Relaxed structures: Fm-3m Al(110) on P42/mnm Bi2MgO6(110)

6 cells of Al(110) on 1 of Bi2MgO6(110), with [1-1-1] along [1-10]; the film is strained by +0.2% and −0.9% in the plane and +0.5% along its normal. The learned potential PET-MAD placed the film on the substrate, for up to three pairs of terminations. DFT then relaxed up to 6 Å on each side of the interface, with the rest of the substrate held and the rest of the film rigid, and the same atoms of each slab alone.

The interface (Al54Bi28Mg14O84), relaxed in r2SCAN+rVV10:
180
Lattice="6.825 0 0 0 9.7636 0 0 0 50.4" pbc="T T F"
O 3.411 0 7.217
O 3.395 3.241 7.322
O 3.41 6.523 7.318
O 1.311 4.885 8.388
O 5.515 4.88 8.395
O 1.261 1.596 8.506
Bi 3.416 1.639 8.501
O 5.57 1.603 8.482
Mg 3.411 4.882 8.499
Bi 3.414 8.125 8.5
O 1.259 8.166 8.501
O 5.568 8.167 8.496
Bi 6.824 6.538 8.748
Mg 0 0.001 8.775
Bi 0.006 3.227 8.75
O 3.42 9.762 9.9
O 3.411 3.244 9.955
O 3.414 6.515 9.953
O 6.821 0 10.753
O 6.822 3.287 10.777
O 6.823 6.475 10.775
Bi 3.412 3.255 12.049
Bi 3.41 6.508 12.048
Mg 3.412 9.762 12.017
Bi 0 1.624 12.118
O 2.086 1.603 12.055
O 4.739 1.604 12.056
O 2.055 4.881 12.075
O 4.766 4.881 12.076
Mg 6.822 4.881 12.117
Bi 0 8.14 12.118
O 2.085 8.159 12.057
O 4.739 8.157 12.059
O 0 0 13.421
O 0 3.273 13.381
O 0 6.491 13.381
O 3.413 0 14.133
O 3.413 3.273 14.172
O 3.413 6.491 14.172
Mg 0 0 15.483
O 1.311 1.609 15.483
Bi 3.413 1.628 15.483
O 5.514 1.609 15.483
Bi 0 3.253 15.483
O 1.35 4.882 15.483
Mg 3.413 4.882 15.483
O 5.475 4.882 15.483
Bi 0 6.51 15.483
Bi 3.413 8.135 15.483
O 1.311 8.155 15.483
O 5.514 8.155 15.483
O 3.413 0 16.833
O 3.413 3.273 16.794
O 3.413 6.491 16.794
O 0 0 17.545
O 0 3.273 17.585
O 0 6.491 17.585
Mg 3.413 0 18.895
Bi 0 1.628 18.895
O 2.102 1.609 18.895
O 4.723 1.609 18.895
Bi 3.413 3.253 18.895
Mg 0 4.882 18.895
O 2.062 4.882 18.895
O 4.763 4.882 18.895
Bi 3.413 6.51 18.895
Bi 0 8.135 18.895
O 2.102 8.155 18.895
O 4.723 8.155 18.895
O 0 0 20.246
O 0 3.273 20.206
O 0 6.491 20.206
O 3.413 0 20.958
O 3.413 3.273 20.997
O 3.413 6.491 20.997
Mg 0 0 22.308
O 1.311 1.609 22.308
Bi 3.413 1.628 22.308
O 5.514 1.609 22.308
Bi 0 3.253 22.308
O 1.35 4.882 22.308
Mg 3.413 4.882 22.308
O 5.475 4.882 22.308
Bi 0 6.51 22.308
Bi 3.413 8.135 22.308
O 1.311 8.155 22.308
O 5.514 8.155 22.308
O 3.413 3.273 23.619
O 3.413 6.491 23.619
O 3.413 0 23.658
O 0 0 24.37
O 0 3.273 24.41
O 0 6.491 24.41
Mg 0.568 4.896 25.409
Bi 4.151 6.404 25.598
O 2.53 1.461 25.665
Bi 0.365 1.565 25.691
Bi 3.844 3.043 25.726
Mg 3.688 9.611 25.734
O 2.646 7.839 25.851
Bi 0.488 8.046 25.85
O 2.375 4.662 26.163
O 5.039 8.25 26.419
O 4.972 1.16 26.84
O 0.29 6.022 27.043
O 6.167 3.653 27.84
O 4.038 6.214 27.969
Bi 2.071 5.139 28.238
O 2.786 3.03 28.363
Mg 5.848 5.501 28.517
O 2.775 9.479 28.491
Bi 4.498 8.314 28.606
Bi 5.402 1.993 28.744
O 0.366 0.702 28.85
Mg 1.453 8.468 29.507
O 0.034 7.09 29.604
Bi 1.972 1.712 29.749
O 3.031 7.271 30.207
O 5.108 5.133 30.428
O 0.403 3.044 30.49
Al 4.056 6.32 31.189
Al 6.218 4.122 31.32
Al 0.046 7.167 31.332
O 1.032 8.641 31.6
O 0.482 5.489 31.97
O 5.237 7.459 32.042
O 5.113 3.296 32.515
O 3.729 0.138 32.566
O 3.37 5.388 32.552
Al 1.969 9.414 32.854
Al 4.475 1.716 33.131
Al 1.744 5.036 33.13
Al 4.773 8.555 33.391
Al 4.378 4.44 33.809
Al 2.064 2.653 34.328
Al 6.675 0.947 34.358
Al 2.027 7.512 34.611
Al 6.503 5.944 34.664
Al 6.587 3.47 35.723
Al 6.473 8.418 35.702
Al 2.083 0.23 35.788
Al 4.319 1.938 35.769
Al 2.101 5.071 35.815
Al 4.284 6.828 35.785
Al 6.587 1.057 37.192
Al 2.046 2.713 37.207
Al 4.351 4.332 37.18
Al 4.315 9.251 37.199
Al 6.594 5.961 37.31
Al 2.026 7.621 37.289
Al 2.039 0.273 38.669
Al 4.314 1.901 38.669
Al 6.589 3.528 38.669
Al 2.039 5.155 38.669
Al 4.314 6.782 38.669
Al 6.589 8.41 38.669
Al 6.589 1.086 40.112
Al 2.039 2.713 40.112
Al 4.314 4.341 40.112
Al 6.589 5.968 40.112
Al 2.039 7.595 40.112
Al 4.314 9.222 40.112
Al 2.039 0.271 41.487
Al 4.314 1.898 41.487
Al 6.589 3.526 41.487
Al 2.039 5.153 41.487
Al 4.314 6.78 41.487
Al 6.589 8.407 41.487
Al 6.583 1.08 42.962
Al 2.033 2.708 42.962
Al 4.308 4.335 42.962
Al 6.583 5.962 42.962
Al 2.033 7.589 42.962
Al 4.308 9.217 42.962
Al 2.032 0.268 44.289
Al 4.307 1.895 44.289
Al 6.582 3.522 44.289
Al 2.032 5.15 44.289
Al 4.307 6.777 44.289
Al 6.582 8.404 44.289

The strained slab of Fm-3m Al(110) alone (Al54), relaxed in r2SCAN+rVV10:
54
Lattice="6.825 0 0 0 9.7636 0 0 0 25.6" pbc="T T F"
Al 2.161 0.713 7.088
Al 4.436 2.34 7.088
Al 6.711 3.967 7.088
Al 2.161 5.595 7.088
Al 4.436 7.222 7.088
Al 6.711 8.849 7.088
Al 6.71 1.526 8.438
Al 2.16 3.154 8.438
Al 4.436 4.781 8.438
Al 6.71 6.408 8.438
Al 2.16 8.036 8.438
Al 4.436 9.663 8.438
Al 2.161 0.713 9.914
Al 4.436 2.34 9.914
Al 6.711 3.967 9.914
Al 2.161 5.595 9.914
Al 4.436 7.222 9.914
Al 6.711 8.849 9.914
Al 6.71 1.526 11.323
Al 2.16 3.154 11.323
Al 4.435 4.781 11.323
Al 6.71 6.408 11.323
Al 2.16 8.036 11.323
Al 4.435 9.663 11.323
Al 2.16 0.713 12.791
Al 4.435 2.34 12.791
Al 6.71 3.967 12.791
Al 2.16 5.595 12.791
Al 4.435 7.222 12.791
Al 6.71 8.849 12.791
Al 6.71 1.526 14.234
Al 2.16 3.153 14.234
Al 4.435 4.78 14.234
Al 6.71 6.407 14.234
Al 2.16 8.035 14.234
Al 4.435 9.662 14.234
Al 2.16 0.711 15.61
Al 4.435 2.338 15.61
Al 6.71 3.965 15.61
Al 2.16 5.592 15.61
Al 4.435 7.22 15.61
Al 6.71 8.847 15.61
Al 6.705 1.52 17.084
Al 2.155 3.147 17.084
Al 4.429 4.774 17.084
Al 6.705 6.402 17.084
Al 2.155 8.029 17.084
Al 4.429 9.656 17.084
Al 2.154 0.707 18.412
Al 4.428 2.334 18.412
Al 6.704 3.962 18.412
Al 2.154 5.589 18.412
Al 4.428 7.216 18.412
Al 6.704 8.844 18.412
